Relaxed crystal structures

CaThF4 (P4/mmm), relaxed in r2SCAN:
{"group": "P4/mmm", "cell": {"a": 3.722, "c": 6.3}, "sites": [["Th", "1a", 0, 0, 0], ["Ca", "1d", 0.5, 0.5, 0.5], ["F", "4i", 0, 0.5, 0.2834]]}

SrHfF4 (I4/mcm), relaxed in r2SCAN:
{"group": "I4/mcm", "cell": {"a": 5.874, "c": 11.315}, "sites": [["Sr", "4a", 0, 0, 0.25], ["Hf", "4d", 0, 0.5, 0], ["F", "16l", 0.1527, 0.6527, 0.1435]]}

KThF4 (Pm), relaxed in r2SCAN:
{"group": "Pm", "cell": {"a": 6.702, "b": 7.013, "c": 6.784, "beta": 118.64}, "sites": [["K", "1a", 0, 0, 0], ["K", "1a", 0.3143, 0, 0.6581], ["K", "1b", 0.3179, 0.5, 0.6635], ["Th", "1b", 0.9878, 0.5, 0.997], ["Th", "2c", 0.6541, 0.2466, 0.3359], ["F", "1a", 0.4134, 0, 0.065], ["F", "1a", 0.6541, 0, 0.5955], ["F", "1a", 0.9152, 0, 0.3373], ["F", "1b", 0.3758, 0.5, 0.0579], ["F", "1b", 0.6665, 0.5, 0.6205], ["F", "1b", 0.9299, 0.5, 0.3252], ["F", "2c", 0.0044, 0.2773, 0.7034], ["F", "2c", 0.2895, 0.2728, 0.3249], ["F", "2c", 0.7017, 0.2816, 0.9833]]}

KUF4 (P-6), relaxed in r2SCAN:
{"group": "P-6", "cell": {"a": 6.521, "c": 7.526}, "sites": [["U", "2g", 0, 0, 0.2515], ["U", "1e", "2/3", "1/3", 0], ["K", "1f", "2/3", "1/3", 0.5], ["K", "1c", "1/3", "2/3", 0], ["K", "1d", "1/3", "2/3", 0.5], ["F", "6l", 0.6381, 0.0412, 0.2245], ["F", "3j", 0.2477, 0.0026, 0], ["F", "3k", 0.2297, -0.0129, 0.5]]}

KUF4 (Pnma), relaxed in r2SCAN:
{"group": "Pnma", "cell": {"a": 6.356, "b": 3.791, "c": 15.618}, "sites": [["U", "4c", 0.2472, 0.25, 0.063], ["K", "4c", 0.7195, 0.75, 0.201], ["F", "4c", 0.5008, 0.75, 0.0604], ["F", "4c", 0.1401, 0.75, 0.9627], ["F", "4c", 0.0976, 0.75, 0.1374], ["F", "4c", 0.4076, 0.25, 0.1976]]}
